Relaxed point defects in Ca4NiO6 (R-3c)

Each is one defect in a periodic cell, named by the atoms that it adds and removes. Nearby atoms may have rearranged, and its site needn't be the most stable one. Unless it was free, the lattice is the bulk crystal's, which may come from another functional.

One O vacancy (Ca32Ni8O47, charge +2), relaxed in r2SCAN:
87
Lattice="0 0 -11.0752 -9.0933 5.25 -3.6917 9.0933 5.25 -3.6917" pbc="T T T"
O -0.448 9.082 -17.34
Ni 4.513 7.884 -16.609
Ca -1.694 7.551 -15.678
O -3.955 6.417 -15.543
O 5.154 6.435 -15.543
O 2.984 8.07 -15.494
O -0.991 9.283 -14.015
Ca -2.868 4.959 -13.858
Ca -4.554 7.838 -13.853
Ca 6.208 4.961 -13.798
Ca 4.548 7.843 -13.833
Ca 1.176 7.861 -13.838
O 1.54 5.47 -13.659
O -0.992 6.469 -13.674
O -0.575 3.778 -13.641
O -3.569 6.634 -12.163
O 5.534 6.644 -12.168
O 3.002 7.645 -12.181
Ca -1.707 2.377 -12.012
Ca -0.02 5.287 -12.005
Ca 3.366 5.254 -11.986
Ca -1.703 8.173 -12.006
Ca -5.582 5.195 -11.853
Ca 9.062 5.24 -11.922
O 2.994 2.832 -11.832
O 5.511 3.849 -11.813
O -3.6 3.852 -11.818
O 0.572 9.044 -11.817
Ni -4.567 7.857 -11.087
O -0.966 4.027 -10.334
O -7.546 5.016 -10.347
O 1.538 5.057 -10.337
O -0.597 6.72 -10.31
Ca 1.158 2.772 -10.175
Ca 1.69 7.571 -10.176
Ca -2.836 5.554 -10.132
Ca 6.203 5.552 -10.131
O -0.835 1.214 -9.969
O 3.957 6.446 -9.958
O -3.023 8.148 -9.999
O -5.096 6.423 -9.943
Ni -0.008 5.264 -9.224
Ni 9.086 5.25 -9.215
O 2.939 2.245 -8.55
O -3.958 4.067 -8.499
O 5.07 4.06 -8.511
O 0.992 9.308 -8.43
Ca -1.693 2.924 -8.289
Ca -6.22 4.955 -8.323
Ca 2.852 4.971 -8.312
Ca -1.171 7.836 -8.287
O 0.588 3.803 -8.143
O -1.548 5.479 -8.119
O 7.542 5.479 -8.104
O 0.95 6.481 -8.118
Ni -4.546 2.631 -7.384
O -5.491 6.668 -6.672
O -0.588 1.457 -6.625
O 3.586 6.631 -6.644
O -2.971 7.7 -6.647
Ca 1.685 2.316 -6.463
Ca -9.071 5.247 -6.482
Ca -0.006 5.205 -6.45
Ca -3.347 5.263 -6.494
Ca 5.664 5.281 -6.53
Ca 1.69 8.005 -6.47
O -3.013 2.867 -6.273
O 3.534 3.832 -6.319
O -5.532 3.869 -6.299
O 0.976 4.014 -4.782
O -1.55 5.009 -4.788
O 7.536 5.021 -4.775
O 0.571 6.681 -4.797
Ca -6.159 5.557 -4.745
Ca -1.189 2.627 -4.611
Ca -4.578 2.675 -4.613
Ca 4.55 2.663 -4.625
Ca 2.855 5.529 -4.593
O 0.974 1.218 -4.431
Ni 9.024 5.226 -3.76
Ni -0.005 5.237 -3.687
O -3.038 2.459 -2.956
O -5.303 4.127 -2.916
O 3.982 4.106 -2.941
Ca 1.697 2.947 -2.789
Ni 4.56 2.638 -1.857
O 0.668 1.384 -1.016

One O vacancy (Ca32Ni8O47, charge +1, atomic moments summing to 0.9 μB), loosely relaxed in r2SCAN:
87
Lattice="0 0 -11.0752 -9.0933 5.25 -3.6917 9.0933 5.25 -3.6917" pbc="T T T"
O -0.458 9.061 -17.311
Ni 4.504 7.891 -16.605
Ca -1.678 7.564 -15.692
O -3.955 6.418 -15.544
O 5.121 6.45 -15.536
O 2.975 8.086 -15.49
O -0.986 9.282 -14.019
Ca -2.864 4.952 -13.853
Ca -4.557 7.836 -13.859
Ca 6.255 4.957 -13.845
Ca 1.172 7.866 -13.836
Ca 4.549 7.851 -13.83
O 1.543 5.469 -13.654
O -0.989 6.471 -13.672
O -0.581 3.781 -13.64
O -3.572 6.624 -12.173
O 5.532 6.645 -12.168
O 3.001 7.651 -12.176
Ca -1.695 2.322 -12.013
Ca -0.019 5.282 -12.001
Ca 3.38 5.255 -11.993
Ca -1.706 8.177 -12.005
Ca -5.584 5.194 -11.857
Ca 9.073 5.243 -11.939
O 3.011 2.858 -11.835
O 5.529 3.849 -11.82
O -3.599 3.852 -11.814
O 0.566 9.044 -11.81
Ni -4.575 7.842 -11.098
O -0.97 4.038 -10.331
O -7.543 5.016 -10.341
O 1.539 5.056 -10.338
O -0.591 6.727 -10.31
Ca 1.144 2.761 -10.185
Ca 1.691 7.591 -10.155
Ca 6.208 5.549 -10.135
Ca -2.833 5.56 -10.127
Ca -0.01 10.489 -10.13
O 3.961 6.446 -9.957
O -3.043 8.112 -10.024
O -0.843 1.239 -9.941
O -5.105 6.415 -9.944
Ni 9.086 5.249 -9.212
Ni -0.007 5.269 -9.222
O 2.92 2.224 -8.57
O -3.956 4.073 -8.495
O 5.069 4.051 -8.514
O 1.035 9.296 -8.433
Ca -1.683 2.914 -8.301
Ca -6.229 4.957 -8.313
Ca 2.856 4.972 -8.31
Ca -1.165 7.893 -8.285
O 0.588 3.807 -8.137
O -1.543 5.492 -8.115
O 7.537 5.477 -8.117
O 0.958 6.48 -8.116
Ni -4.541 2.634 -7.381
O -5.494 6.672 -6.673
O -2.97 7.683 -6.652
O -0.586 1.456 -6.624
O 3.576 6.637 -6.64
Ca 1.68 2.31 -6.466
Ca -3.347 5.265 -6.489
Ca 5.702 5.26 -6.48
Ca 1.679 8.027 -6.481
Ca -0.004 5.212 -6.45
O -3.008 2.865 -6.271
O 3.526 3.819 -6.325
O -5.516 3.875 -6.299
O 7.443 4.988 -4.864
O 0.974 4.008 -4.779
O -1.547 5.006 -4.787
O 0.58 6.673 -4.79
Ca -6.181 5.56 -4.74
Ca -1.187 2.618 -4.604
Ca -4.58 2.674 -4.607
Ca 4.555 2.665 -4.627
Ca 2.852 5.53 -4.597
O 0.964 1.214 -4.422
Ni -0.003 5.234 -3.684
Ni 9.065 5.235 -3.729
O -3.044 2.458 -2.954
O -5.295 4.14 -2.92
O 3.995 4.111 -2.949
Ca 1.686 2.93 -2.766
Ni 4.567 2.645 -1.86
O 0.669 1.416 -1.038

One Ca vacancy (Ca31Ni8O48, charge -2), loosely relaxed in r2SCAN:
87
Lattice="0 0 -11.0752 -9.0933 5.25 -3.6917 9.0933 5.25 -3.6917" pbc="T T T"
O -0.598 9.036 -17.42
Ca -1.598 7.729 -15.697
O -3.981 6.416 -15.51
O 5.115 6.425 -15.516
O 3.001 8.109 -15.507
O -0.969 9.249 -13.97
Ca 1.127 7.976 -13.899
Ca -2.873 4.98 -13.85
Ca 6.345 4.963 -13.798
O -0.577 3.803 -13.669
O -7.53 5.462 -13.721
O 1.545 5.497 -13.669
O -0.982 6.478 -13.673
O -3.557 6.661 -12.186
O 5.521 6.654 -12.192
O 3.007 7.642 -12.18
Ca -1.68 2.32 -12.011
Ca -5.894 5.249 -12.006
Ca 0.01 5.244 -12.002
Ca 3.395 5.25 -12.007
Ca -1.677 8.176 -11.991
O 3.007 2.868 -11.827
O -3.564 3.848 -11.826
O 5.521 3.852 -11.82
O 0.588 9.037 -11.799
Ni 0 0.001 -11.058
Ni -4.549 7.869 -11.082
O -0.979 4.015 -10.326
O -7.528 5.032 -10.283
O 1.546 4.994 -10.334
O -0.575 6.693 -10.342
Ca -4.543 2.632 -10.158
Ca 4.548 2.628 -10.157
Ca -2.871 5.524 -10.159
Ca 6.346 5.543 -10.21
Ca 1.686 7.584 -10.157
Ca 1.124 2.527 -10.103
O -0.971 1.246 -10.03
O -5.123 6.41 -9.988
O 3.984 6.41 -9.985
O -3.009 8.098 -9.97
Ni -0.004 5.242 -9.233
O 3.002 2.396 -8.5
O -3.977 4.087 -8.487
O 5.115 4.08 -8.483
O 0.981 9.264 -8.514
Ca -1.601 2.77 -8.308
Ca 2.848 4.932 -8.31
Ca -6.243 4.956 -8.305
Ca -1.172 7.885 -8.321
Ca 4.536 7.859 -8.31
O 0.574 3.796 -8.12
O -1.547 5.498 -8.129
O 7.531 5.48 -8.11
O 0.976 6.468 -8.139
Ni -4.54 2.626 -7.389
O -0.597 1.461 -6.591
O -5.511 6.649 -6.644
O 3.56 6.653 -6.637
O -2.992 7.637 -6.64
Ca 1.628 2.237 -6.518
Ca -3.344 5.252 -6.462
Ca 0 5.255 -6.465
Ca 5.727 5.252 -6.462
Ca 1.628 8.265 -6.414
O -2.994 2.855 -6.29
O -5.514 3.845 -6.28
O 3.553 3.835 -6.286
Ni 0 -0.001 -5.565
Ni -4.538 7.873 -5.541
O 0.98 4.039 -4.796
O -1.546 5.011 -4.801
O 7.532 5.027 -4.822
O 0.577 6.707 -4.803
Ca -1.173 2.613 -4.612
Ca 4.537 2.632 -4.618
Ca -6.242 5.541 -4.621
Ca 2.85 5.565 -4.614
O 0.976 1.243 -4.421
Ni -0.004 5.258 -3.697
O -3.007 2.397 -2.959
O 3.987 4.085 -2.952
O -5.123 4.084 -2.947
Ca 0 0.004 -2.773
Ca 1.686 2.92 -2.774
Ni -4.549 2.631 -1.849
O 0.591 1.467 -1.126

One Ca vacancy (Ca31Ni8O48, charge -1, atomic moments summing to 0.9 μB), loosely relaxed in r2SCAN:
87
Lattice="0 0 -11.0752 -9.0933 5.25 -3.6917 9.0933 5.25 -3.6917" pbc="T T T"
O -0.597 9.048 -17.42
Ca -1.607 7.712 -15.698
O -3.977 6.418 -15.513
O 5.119 6.431 -15.522
O 2.998 8.111 -15.505
Ni -9.085 5.247 -14.758
Ni -0.006 5.264 -14.77
O -0.959 9.255 -13.97
Ca 1.145 7.964 -13.9
Ca -2.874 4.985 -13.847
Ca 6.324 4.971 -13.797
O -0.577 3.806 -13.668
O -7.538 5.446 -13.712
O 1.544 5.501 -13.67
O -0.982 6.489 -13.673
Ni -4.556 2.634 -12.924
O -3.562 6.66 -12.182
O 5.525 6.653 -12.193
O 3.011 7.648 -12.175
Ca -1.681 2.326 -12.017
Ca -5.876 5.248 -11.99
Ca 0.009 5.247 -12.002
Ca 3.392 5.25 -12.009
Ca -1.686 8.17 -11.979
O 3.011 2.864 -11.834
O -3.569 3.849 -11.829
O 5.524 3.851 -11.818
O 0.588 9.044 -11.811
Ni -4.554 7.868 -11.08
O -0.977 4.007 -10.33
O -7.548 5.047 -10.291
O 1.547 4.993 -10.334
O -0.573 6.691 -10.342
Ca -4.544 2.632 -10.158
Ca 4.547 2.628 -10.157
Ca -2.873 5.522 -10.159
Ca 6.32 5.533 -10.209
Ca 1.688 7.578 -10.158
Ca 1.138 2.547 -10.109
O -0.947 1.237 -10.02
O -5.13 6.41 -9.984
O 3.986 6.409 -9.987
O -3.012 8.099 -9.969
Ni -0.004 5.236 -9.234
Ni 9.086 5.252 -9.248
O 2.999 2.391 -8.5
O -3.974 4.085 -8.485
O 5.115 4.078 -8.479
O 0.985 9.261 -8.508
Ca -1.609 2.785 -8.315
Ca 2.847 4.93 -8.311
Ca -6.237 4.957 -8.303
Ca -1.172 7.874 -8.331
Ca 4.534 7.856 -8.311
O 0.573 3.792 -8.119
O -1.547 5.493 -8.133
O 7.528 5.481 -8.116
O 0.974 6.466 -8.144
Ni -4.533 2.623 -7.39
O -0.606 1.446 -6.597
O -5.509 6.651 -6.648
O 3.558 6.654 -6.635
O -2.984 7.643 -6.642
Ca 1.636 2.255 -6.512
Ca -3.338 5.253 -6.464
Ca 0 5.255 -6.465
Ca 5.72 5.251 -6.462
Ca 1.631 8.234 -6.416
O -2.986 2.846 -6.289
O -5.509 3.844 -6.281
O 3.55 3.835 -6.287
Ni -4.533 7.874 -5.544
O 0.974 4.04 -4.79
O -1.546 5.014 -4.798
O 7.539 5.03 -4.808
O 0.576 6.71 -4.804
Ca -1.174 2.624 -4.6
Ca 4.539 2.632 -4.619
Ca -6.232 5.546 -4.638
Ca 2.851 5.561 -4.613
O 0.967 1.243 -4.428
O -3.012 2.402 -2.96
O 3.991 4.086 -2.952
O -5.137 4.089 -2.947
Ca -0.001 0.004 -2.772
Ca 1.69 2.927 -2.775
O 0.596 1.461 -1.119

One Ni vacancy (Ca32Ni7O48, charge -4), loosely relaxed in r2SCAN:
87
Lattice="0 0 -11.0752 -9.0933 5.25 -3.6917 9.0933 5.25 -3.6917" pbc="T T T"
O -0.609 8.78 -17.177
Ca -1.69 7.558 -15.667
O -4.024 6.396 -15.507
O 5.071 6.41 -15.519
O 3.016 8.124 -15.483
O -0.962 9.278 -14.025
Ca 6.419 4.914 -13.898
Ca 1.169 7.906 -13.858
Ca -2.84 4.916 -13.826
Ca -4.6 7.834 -13.847
O -0.625 3.82 -13.711
O 1.552 5.466 -13.654
O -0.956 6.465 -13.63
O -7.302 5.577 -13.488
Ca 9.093 5.249 -12.196
O -3.576 6.641 -12.187
O 3.015 7.666 -12.21
O 5.468 6.619 -12.136
Ca 0.008 5.174 -11.994
Ca 3.413 5.246 -12.02
Ca -5.702 5.257 -11.979
Ca -1.664 8.187 -11.978
Ca -1.629 2.141 -11.947
O 3.014 2.912 -11.829
O -3.528 3.823 -11.821
O 5.524 3.829 -11.796
O 0.573 9.06 -11.809
O -0.553 6.694 -10.36
O -1.013 4.059 -10.313
O -7.557 5.019 -10.337
O 1.543 4.953 -10.334
Ca 1.043 2.477 -10.203
Ca -4.482 2.606 -10.156
Ca 6.262 5.536 -10.172
Ca 1.702 7.567 -10.176
Ca -2.833 5.585 -10.131
O 3.953 6.418 -9.968
O -3 8.051 -10.015
O -5.128 6.438 -9.943
O -1.182 1.385 -9.796
Ni 0 5.249 -9.229
O 1.177 9.112 -8.665
O -3.951 4.08 -8.49
O 5.128 4.062 -8.515
O 3 2.448 -8.445
Ca -1.7 2.928 -8.284
Ca 2.832 4.914 -8.325
Ca -6.261 4.962 -8.288
Ca 4.481 7.892 -8.302
Ca -1.042 8.02 -8.251
O 0.553 3.805 -8.097
O -1.542 5.544 -8.123
O 7.557 5.479 -8.121
O 1.011 6.44 -8.144
Ni -4.546 2.624 -7.383
Ni 4.547 2.625 -7.383
O -5.525 6.67 -6.662
O -0.572 1.44 -6.646
O 3.53 6.675 -6.636
O -3.016 7.586 -6.626
Ca 1.665 2.311 -6.48
Ca 5.703 5.241 -6.478
Ca -0.008 5.325 -6.463
Ca 1.63 8.356 -6.512
Ca -3.414 5.252 -6.438
O -5.468 3.879 -6.321
O 3.576 3.858 -6.271
O -3.013 2.832 -6.247
Ni 0 -0.001 -5.537
O 7.303 4.918 -4.97
O 0.956 4.033 -4.827
O -1.553 5.032 -4.804
O 0.626 6.681 -4.746
Ca -1.169 2.592 -4.596
Ca 4.602 2.664 -4.61
Ca -6.419 5.58 -4.561
Ca 2.84 5.582 -4.631
O 0.964 1.22 -4.434
Ni 0 5.249 -3.692
O -3.018 2.374 -2.974
O 4.022 4.102 -2.951
O -5.071 4.089 -2.939
Ca 1.688 2.939 -2.789
Ca -0.001 0.006 -2.57
Ni -4.547 2.625 -1.845
Ni 4.546 2.624 -1.845
O 0.609 1.719 -1.278

One Ni vacancy (Ca32Ni7O48, charge -3, atomic moments summing to 0.9 μB), loosely relaxed in r2SCAN:
87
Lattice="0 0 -11.0752 -9.0933 5.25 -3.6917 9.0933 5.25 -3.6917" pbc="T T T"
O -0.596 8.793 -17.198
Ca 0.01 10.487 -15.851
Ca -1.695 7.558 -15.658
O -4.016 6.402 -15.505
O 5.082 6.411 -15.52
O 3.018 8.122 -15.486
O -0.962 9.277 -14.023
Ca 6.378 4.905 -13.896
Ca 1.17 7.902 -13.856
Ca -2.846 4.921 -13.828
Ca -4.597 7.843 -13.844
O -0.626 3.817 -13.713
O 1.551 5.46 -13.654
O -0.957 6.468 -13.633
O -7.321 5.583 -13.499
O -3.583 6.639 -12.187
O 3.012 7.664 -12.206
O 5.48 6.625 -12.141
Ca -1.652 2.174 -11.962
Ca 0.004 5.176 -11.996
Ca 3.408 5.244 -12.021
Ca -5.701 5.253 -11.972
Ca -1.667 8.184 -11.979
O 3.012 2.905 -11.832
O -3.534 3.825 -11.821
O 5.525 3.832 -11.8
O 0.575 9.062 -11.807
Ni 4.545 7.875 -11.075
O -0.552 6.691 -10.359
O -1.006 4.048 -10.309
O -7.556 5.018 -10.335
O 1.543 4.961 -10.333
Ca 1.067 2.516 -10.195
Ca -4.491 2.608 -10.155
Ca 6.258 5.535 -10.164
Ca 1.697 7.563 -10.186
Ca -2.837 5.577 -10.136
O 3.95 6.421 -9.972
O -3 8.047 -10.014
O -5.131 6.435 -9.947
O -1.171 1.357 -9.811
Ni 0.001 5.249 -9.228
O 1.173 9.142 -8.643
O -3.951 4.078 -8.485
O 5.129 4.062 -8.51
O 2.997 2.45 -8.445
Ca -1.699 2.937 -8.272
Ca 2.837 4.92 -8.322
Ca -6.259 4.965 -8.292
Ca 4.494 7.889 -8.301
Ca -1.065 7.984 -8.271
O 0.553 3.804 -8.099
O -1.542 5.539 -8.124
O 7.556 5.481 -8.122
O 1.006 6.451 -8.147
Ni 4.546 2.624 -7.383
O -0.575 1.437 -6.652
O -5.525 6.668 -6.657
O 3.536 6.672 -6.637
O -3.01 7.595 -6.627
Ca 1.667 2.315 -6.475
Ca 5.7 5.243 -6.486
Ca -0.004 5.318 -6.462
Ca 1.655 8.323 -6.492
Ca -3.408 5.255 -6.438
O -3.014 2.836 -6.253
O -5.48 3.874 -6.314
O 3.582 3.858 -6.271
Ni 0 0 -5.537
O 7.32 4.915 -4.959
O 0.956 4.031 -4.823
O -1.552 5.039 -4.804
O 0.625 6.68 -4.746
Ca -1.172 2.598 -4.605
Ca 4.596 2.656 -4.614
Ca -6.377 5.596 -4.56
Ca 2.846 5.576 -4.629
O 0.961 1.222 -4.432
Ni -0.001 5.249 -3.691
O -3.014 2.375 -2.97
O 4.016 4.097 -2.953
O -5.081 4.086 -2.938
Ca 1.694 2.942 -2.797
Ca -0.009 0.008 -2.605
Ni -4.545 2.624 -1.846
Ni 4.548 2.625 -1.846
O 0.596 1.704 -1.264

One interstitial O atom (Ca32Ni8O49, charge -2), loosely relaxed in r2SCAN:
89
Lattice="0 0 -11.0752 -9.0933 5.25 -3.6917 9.0933 5.25 -3.6917" pbc="T T T"
Ca -1.429 7.699 -15.691
O 0.866 8.716 -15.701
O -3.991 6.389 -15.509
O 5.171 6.399 -15.518
O 3.121 7.998 -15.517
Ca -2.853 4.961 -13.854
Ca 6.242 4.962 -13.88
Ca -4.513 7.85 -13.85
O -1.089 9.37 -13.934
Ca 1.177 7.848 -13.821
O -7.574 5.586 -13.733
O -0.962 6.473 -13.67
O -0.59 3.725 -13.583
O 1.572 5.387 -13.645
O 5.53 6.645 -12.16
O -3.545 6.65 -12.179
O 3.012 7.641 -12.186
Ca -1.677 2.331 -12.061
Ca -5.893 5.145 -11.998
Ca -0.007 5.247 -12.017
Ca 3.382 5.236 -12.013
Ca -1.687 8.183 -12.006
O 3.028 2.87 -11.811
O -3.54 3.836 -11.821
O 5.553 3.836 -11.828
O 0.577 9.067 -11.812
Ni -4.55 7.851 -11.083
Ni 4.541 7.877 -11.069
O -0.979 4.043 -10.328
O 1.549 5.027 -10.341
O -0.566 6.711 -10.341
Ca -4.497 2.61 -10.15
Ca 1.162 2.64 -10.185
O -7.549 5.209 -10.217
Ca -2.868 5.54 -10.179
Ca 1.685 7.578 -10.157
Ca 6.219 5.576 -10.116
O -1 1.29 -10.032
O -5.104 6.392 -9.986
O 3.949 6.426 -9.968
O -3.002 8.093 -9.97
Ni 0 5.254 -9.239
O 3.007 2.367 -8.494
O -3.968 4.082 -8.476
O 5.103 4.071 -8.487
O 0.955 9.288 -8.508
Ca -0.04 0.059 -8.311
Ca -1.692 2.927 -8.305
Ca 2.86 4.94 -8.298
Ca -6.244 4.963 -8.293
Ca -4.542 7.859 -8.307
Ca -1.184 7.887 -8.335
O 0.579 3.782 -8.151
O -1.547 5.483 -8.135
O 7.518 5.488 -8.076
O 0.971 6.466 -8.127
O 3.625 6.601 -6.652
O -0.618 1.51 -6.588
O -5.506 6.64 -6.642
O -2.983 7.603 -6.636
Ca -0.004 5.192 -6.468
Ca 5.73 5.258 -6.479
Ca 1.707 8.197 -6.478
Ca 1.677 2.317 -6.436
Ca -3.355 5.258 -6.427
O -0.774 9.159 -6.45
O -3.021 2.865 -6.279
O -5.542 3.845 -6.281
O 3.56 3.815 -6.281
Ni -0.029 0.049 -5.496
Ni 4.6 7.84 -5.536
Ni -4.515 7.863 -5.535
O 7.531 5.081 -4.879
O 0.979 3.947 -4.793
O -1.541 4.957 -4.798
O 0.63 6.492 -4.776
Ca -4.558 2.638 -4.6
Ca -1.184 2.611 -4.555
Ca 2.859 5.539 -4.618
Ca -6.248 5.561 -4.611
O 0.955 1.257 -4.38
Ni 0.014 5.151 -3.695
O -2.963 2.389 -3.02
O 4.013 4.071 -2.954
O -5.132 4.08 -2.937
Ca 0.007 0.011 -2.775
Ca 1.682 2.913 -2.749
O 0.604 1.487 -1.149
Ni -0.033 0.055 -0.058

One interstitial Ca atom (Ca33Ni8O48, charge +2), loosely relaxed in r2SCAN:
89
Lattice="0 0 -11.0752 -9.0933 5.25 -3.6917 9.0933 5.25 -3.6917" pbc="T T T"
O -0.589 8.993 -17.352
Ca -1.72 7.498 -15.692
Ca -0.041 10.455 -15.671
O -4.034 6.388 -15.503
O 2.987 8.033 -15.462
O -0.997 9.228 -13.992
Ca 6.291 4.752 -13.851
Ca -2.864 4.9 -13.859
Ca 4.802 7.383 -13.842
Ca 1.043 7.766 -13.808
O -0.633 3.762 -13.667
O 1.511 5.418 -13.657
O -7.6 5.482 -13.666
O -1.002 6.432 -13.657
Ca -5.728 5.482 -12.436
O 3.04 7.662 -12.305
O -3.616 6.642 -12.246
Ca -1.699 2.294 -12.02
Ca -0.034 5.195 -11.998
Ca 3.319 5.197 -11.99
O 5.568 6.563 -12.045
Ca -1.729 8.139 -11.996
O 5.515 3.806 -11.859
O 2.97 2.843 -11.825
O 0.525 9.028 -11.753
O -3.692 3.787 -11.706
Ni 4.528 7.846 -11.081
O -0.992 3.971 -10.33
O 1.517 4.999 -10.336
O -0.614 6.655 -10.34
Ca 1.119 2.63 -10.163
Ca 4.557 2.687 -10.195
Ca -5.55 4.257 -10.16
O -7.601 4.992 -10.249
Ca -2.786 5.558 -10.185
Ca 6.214 5.521 -10.115
O -5.165 6.405 -10.064
Ca 1.653 7.507 -10.145
O -1.061 1.166 -9.966
O 3.906 6.406 -10.001
O -3.038 8.053 -10
Ni -0.031 5.21 -9.229
Ni 9.029 5.225 -9.19
O 2.968 2.457 -8.545
O -3.99 4.017 -8.537
O 5.097 4.075 -8.487
O 0.956 9.267 -8.494
Ca -1.685 2.892 -8.272
Ca 2.813 4.927 -8.31
Ca -4.58 7.836 -8.329
Ca -1.175 7.813 -8.309
Ca 4.51 7.831 -8.307
O 0.549 3.768 -8.119
O -1.579 5.437 -8.132
O 7.483 5.454 -8.122
O 0.926 6.454 -8.134
Ca -6.505 5.026 -7.88
Ni 4.516 2.622 -7.424
Ni -0.043 10.467 -7.379
O -3.035 7.579 -6.655
O -0.613 1.413 -6.624
O -5.58 6.642 -6.635
O 3.527 6.625 -6.647
Ca 1.641 2.313 -6.464
Ca -3.395 5.213 -6.463
Ca -0.034 5.226 -6.46
Ca 5.669 5.208 -6.497
Ca 1.652 8.126 -6.456
Ca 8.96 5.226 -6.421
O -3.045 2.844 -6.271
O -5.561 3.8 -6.264
O 3.538 3.812 -6.299
Ni -4.582 7.847 -5.545
Ni 4.5 7.827 -5.536
O 0.934 3.989 -4.802
O -1.583 5.002 -4.795
O 7.508 4.951 -4.765
O 0.551 6.663 -4.783
Ca -1.214 2.603 -4.612
Ca -6.284 5.534 -4.614
Ca 2.803 5.49 -4.636
O 5.105 6.296 -4.564
O 0.857 1.236 -4.384
Ni -0.035 5.208 -3.694
O -5.155 4.034 -2.969
O 3.971 4.068 -2.96
O -3.04 2.397 -2.932
Ca 1.629 2.924 -2.759
O 0.522 1.426 -1.093

One interstitial Ni atom (Ca32Ni9O48, charge +2), loosely relaxed in r2SCAN:
89
Lattice="0 0 -11.0752 -9.0933 5.25 -3.6917 9.0933 5.25 -3.6917" pbc="T T T"
O -0.587 9.092 -17.44
O 0.618 6.872 -15.775
Ca -1.713 7.55 -15.694
O -3.96 6.428 -15.507
O 5.057 6.439 -15.506
O 2.906 8.134 -15.421
Ni 1.147 8.53 -15.006
Ni -0.023 5.232 -14.733
O -0.549 9.032 -14.184
Ca -2.893 4.942 -13.869
Ca 6.216 4.95 -13.86
Ca 4.51 7.89 -13.822
O -7.571 5.534 -13.726
O 1.514 5.302 -13.59
O -1.027 6.361 -13.56
Ca 1.019 7.404 -12.991
Ni 4.56 2.633 -12.914
O -3.602 6.655 -12.162
O 5.534 6.665 -12.17
O 3.029 7.607 -12.093
Ca -1.781 2.289 -11.996
Ca -0.1 5.003 -11.953
Ca -5.68 5.306 -12.029
Ca 3.394 5.203 -11.949
Ca -1.764 8.162 -11.94
O 3.009 2.853 -11.81
O -3.625 3.866 -11.829
O 5.562 3.857 -11.786
O 0.649 9.15 -11.718
O -7.463 4.883 -10.462
O -0.516 6.71 -10.44
O 1.533 5.012 -10.34
O -1.024 4.019 -10.242
Ca 6.204 5.575 -10.178
Ca 4.543 2.629 -10.146
Ca 1.182 2.651 -10.149
Ca -2.899 5.552 -10.131
O -1.035 1.263 -10.042
O -5.179 6.448 -9.97
Ca 1.72 7.645 -10.04
O -3.017 8.088 -9.964
O 4.006 6.417 -9.941
Ni -9.003 5.205 -9.297
Ni -0.004 5.289 -9.231
O 0.956 9.367 -8.566
O 2.986 2.438 -8.487
O -3.971 4.086 -8.468
O 5.148 4.082 -8.475
Ca -0.06 0.123 -8.434
Ca -1.2 7.925 -8.362
Ca -1.706 2.967 -8.292
Ca -6.208 4.962 -8.292
Ca 2.857 4.974 -8.311
O 7.593 5.387 -8.288
O 0.976 6.538 -8.152
O 0.556 3.865 -8.086
O -1.542 5.566 -8.132
Ni -4.525 2.625 -7.355
Ni 4.527 2.639 -7.377
O -0.552 1.392 -6.697
O -5.516 6.664 -6.637
O 3.526 6.674 -6.638
O -2.998 7.661 -6.638
Ca 1.692 8.264 -6.633
Ca 1.692 2.428 -6.489
Ca -3.367 5.274 -6.461
Ca 0.021 5.384 -6.455
Ca 5.652 5.244 -6.43
O -2.973 2.859 -6.266
O -5.49 3.865 -6.262
O 3.578 3.886 -6.274
Ni 4.497 7.886 -5.55
O 7.508 5.071 -4.853
O 0.967 4.09 -4.826
O -1.525 5.088 -4.807
Ca -1.147 2.638 -4.727
O 0.968 1.248 -4.552
Ca -4.532 2.636 -4.611
Ca 4.532 2.638 -4.606
Ca -6.23 5.596 -4.637
Ca 2.838 5.571 -4.575
O -5.17 4.078 -2.956
O -3.047 2.379 -2.926
O 3.983 4.092 -2.93
Ca -0.046 0.118 -2.81
Ca 1.705 2.929 -2.777
O -0.632 3.731 -2.703
O 0.533 1.552 -1.132
Ni -0.03 0.061 -0.067
